Relaxed structures: Fm-3m NaCl(100) on I4/mmm BaO2(001)

5 cells of NaCl(100) on 5 of BaO2(001), with [03-1] along [120]; the film is strained by −3.4% and −3.4% in the plane and +1.5% along its normal. The learned potential PET-MAD placed the film on the substrate, for up to three pairs of terminations. DFT then relaxed up to 6 Å on each side of the interface, with the rest of the substrate held and the rest of the film rigid, and the same atoms of each slab alone.

The interface (30 Ba, 35 Cl, 35 Na and 60 O atoms), relaxed in r2SCAN+rVV10:
160
Lattice="3.7904 7.5807 0 -7.5807 3.7904 0 0 0 51.84" pbc="T T F"
O -3.794 3.781 6.794
O -0.004 3.781 6.794
O -3.794 7.572 6.794
O -0.004 7.572 6.794
O 3.787 7.572 6.794
Ba -1.901 1.881 7.552
Ba -5.691 5.672 7.552
Ba -1.901 5.672 7.552
Ba 1.89 5.672 7.552
Ba -1.901 9.462 7.552
O -3.797 3.783 8.288
O -0.006 3.783 8.288
O -3.797 7.573 8.288
O -0.006 7.573 8.288
O 3.784 7.573 8.288
O -1.898 1.896 10.191
O -5.688 5.687 10.191
O -1.898 5.687 10.191
O 1.892 5.687 10.191
O -1.898 9.477 10.191
Ba -3.794 3.784 10.932
Ba -0.003 3.784 10.932
Ba -3.794 7.574 10.932
Ba -0.003 7.574 10.932
Ba 3.787 7.574 10.932
O -1.895 1.895 11.669
O -5.686 5.686 11.669
O -1.895 5.686 11.669
O 1.895 5.686 11.669
O -1.895 9.476 11.669
O 0 0 13.586
O -3.79 3.79 13.586
O 0 3.79 13.586
O -3.79 7.581 13.586
O 0 7.581 13.586
Ba -1.895 1.895 14.331
Ba -5.686 5.686 14.331
Ba -1.895 5.686 14.331
Ba 1.895 5.686 14.331
Ba -1.895 9.476 14.331
O 0 0 15.076
O -3.79 3.79 15.076
O 0 3.79 15.076
O -3.79 7.581 15.076
O 0 7.581 15.076
O -1.895 1.895 16.992
O -5.686 5.686 16.992
O -1.895 5.686 16.992
O 1.895 5.686 16.992
O -1.895 9.476 16.992
Ba 0 0 17.737
Ba -3.79 3.79 17.737
Ba 0 3.79 17.737
Ba -3.79 7.581 17.737
Ba 0 7.581 17.737
O -1.895 1.895 18.482
O -5.686 5.686 18.482
O -1.895 5.686 18.482
O 1.895 5.686 18.482
O -1.895 9.476 18.482
O 0 0 20.399
O -3.79 3.79 20.399
O 0 3.79 20.399
O -3.79 7.581 20.399
O 0 7.581 20.399
Ba -1.9 1.892 21.142
Ba -5.686 5.687 21.131
Ba -1.887 5.686 21.143
Ba 1.892 5.691 21.146
Ba -1.895 9.467 21.141
O -7.561 3.803 21.879
O -3.805 3.804 21.879
O 0.011 3.775 21.878
O -3.8 7.569 21.878
O -0.003 7.587 21.878
O -1.925 1.899 23.778
O -1.853 5.676 23.78
O 1.895 5.725 23.771
O -1.909 9.444 23.792
O -5.681 5.705 23.871
Ba -3.785 3.801 24.51
Ba -0.017 3.784 24.525
Ba -3.795 7.59 24.517
Ba -3.778 11.361 24.518
Ba 0.005 7.589 24.554
O -1.888 1.907 25.266
O -1.903 5.68 25.269
O 1.905 5.681 25.259
O -1.905 9.486 25.281
O -5.679 5.693 25.36
Na -5.654 5.946 27.754
Cl 0.039 7.85 27.937
Cl -0.703 2.581 28.035
Cl -6.05 3.327 28.039
Cl 2.329 4.796 28.091
Na -0.364 5.225 28.142
Cl -3.028 5.576 28.077
Na -2.595 8.263 28.129
Na -3.36 2.911 28.197
Na 2.666 7.469 28.19
Na -0.697 2.56 30.878
Cl -3.367 2.919 30.917
Na -6.031 3.335 30.879
Na 2.309 4.802 30.883
Cl -0.355 5.221 30.906
Na -3.022 5.595 30.879
Cl -5.654 5.96 30.896
Cl 2.673 7.478 30.916
Na 0.031 7.857 30.919
Cl -2.603 8.255 30.903
Cl -0.724 2.557 33.723
Na -3.378 2.936 33.723
Cl -6.031 3.315 33.723
Cl 2.308 4.831 33.723
Na -0.345 5.21 33.723
Cl -2.999 5.59 33.723
Na -5.652 5.968 33.723
Na 2.687 7.485 33.723
Cl 0.034 7.864 33.723
Na -2.62 8.243 33.723
Na -0.724 2.557 36.541
Cl -3.378 2.936 36.541
Na -6.031 3.315 36.541
Na 2.308 4.831 36.541
Cl -0.345 5.21 36.541
Na -2.999 5.59 36.541
Cl -5.652 5.968 36.541
Cl 2.687 7.485 36.541
Na 0.034 7.864 36.541
Cl -2.62 8.243 36.541
Cl -0.724 2.557 39.359
Na -3.378 2.936 39.359
Cl -6.031 3.315 39.359
Cl 2.308 4.831 39.359
Na -0.345 5.21 39.359
Cl -2.999 5.59 39.359
Na -5.652 5.968 39.359
Na 2.687 7.485 39.359
Cl 0.034 7.864 39.359
Na -2.62 8.243 39.359
Na -0.717 2.561 42.197
Cl -3.371 2.938 42.162
Na -6.023 3.319 42.197
Na 2.316 4.835 42.197
Cl -0.339 5.212 42.162
Na -2.991 5.593 42.197
Cl -5.645 5.97 42.162
Cl 2.694 7.487 42.162
Na 0.041 7.867 42.197
Cl -2.613 8.245 42.162
Na -3.371 2.939 44.925
Na -0.339 5.213 44.925
Na -5.646 5.971 44.925
Na 2.693 7.487 44.925
Na -2.613 8.245 44.925
Cl -0.718 2.559 45.048
Cl -6.024 3.317 45.048
Cl 2.315 4.833 45.048
Cl -2.992 5.591 45.048
Cl 0.04 7.865 45.048

The strained slab of Fm-3m NaCl(100) alone (35 Cl and 35 Na atoms), relaxed in r2SCAN+rVV10:
70
Lattice="3.7904 7.5807 0 -7.5807 3.7904 0 0 0 30.24" pbc="T T F"
Cl -0.721 2.561 6.613
Cl -6.026 3.319 6.616
Cl 2.311 4.834 6.616
Cl -2.994 5.594 6.624
Cl 0.038 7.867 6.618
Na -3.373 2.941 6.741
Na -0.341 5.215 6.741
Na -5.646 5.975 6.739
Na 2.691 7.489 6.737
Na -2.617 8.249 6.741
Na -0.723 2.56 9.455
Cl -3.377 2.938 9.499
Na -6.029 3.318 9.458
Na 2.307 4.835 9.459
Cl -0.346 5.213 9.499
Na -3 5.592 9.454
Cl -5.652 5.971 9.498
Cl 2.688 7.487 9.498
Na 0.034 7.867 9.454
Cl -2.62 8.246 9.5
Cl -0.726 2.562 12.302
Na -3.38 2.941 12.302
Cl -6.033 3.32 12.302
Cl 2.306 4.836 12.302
Na -0.347 5.215 12.302
Cl -3.001 5.594 12.302
Na -5.654 5.973 12.302
Na 2.685 7.49 12.302
Cl 0.032 7.869 12.302
Na -2.622 8.248 12.302
Na -0.726 2.562 15.12
Cl -3.38 2.941 15.12
Na -6.033 3.32 15.12
Na 2.306 4.836 15.12
Cl -0.347 5.215 15.12
Na -3.001 5.594 15.12
Cl -5.654 5.973 15.12
Cl 2.685 7.49 15.12
Na 0.032 7.869 15.12
Cl -2.622 8.248 15.12
Cl -0.726 2.562 17.938
Na -3.38 2.941 17.938
Cl -6.033 3.32 17.938
Cl 2.306 4.836 17.938
Na -0.347 5.215 17.938
Cl -3.001 5.594 17.938
Na -5.654 5.973 17.938
Na 2.685 7.49 17.938
Cl 0.032 7.869 17.938
Na -2.622 8.248 17.938
Cl -3.373 2.943 20.74
Cl -0.341 5.217 20.74
Cl -5.647 5.975 20.74
Cl 2.692 7.491 20.74
Cl -2.615 8.249 20.74
Na -0.719 2.566 20.776
Na -6.025 3.324 20.776
Na 2.314 4.84 20.776
Na -2.993 5.598 20.776
Na 0.039 7.872 20.776
Na -3.373 2.944 23.503
Na -0.341 5.218 23.503
Na -5.647 5.976 23.503
Na 2.691 7.492 23.503
Na -2.615 8.25 23.503
Cl -0.72 2.564 23.627
Cl -6.026 3.322 23.627
Cl 2.313 4.838 23.627
Cl -2.994 5.596 23.627
Cl 0.038 7.87 23.627
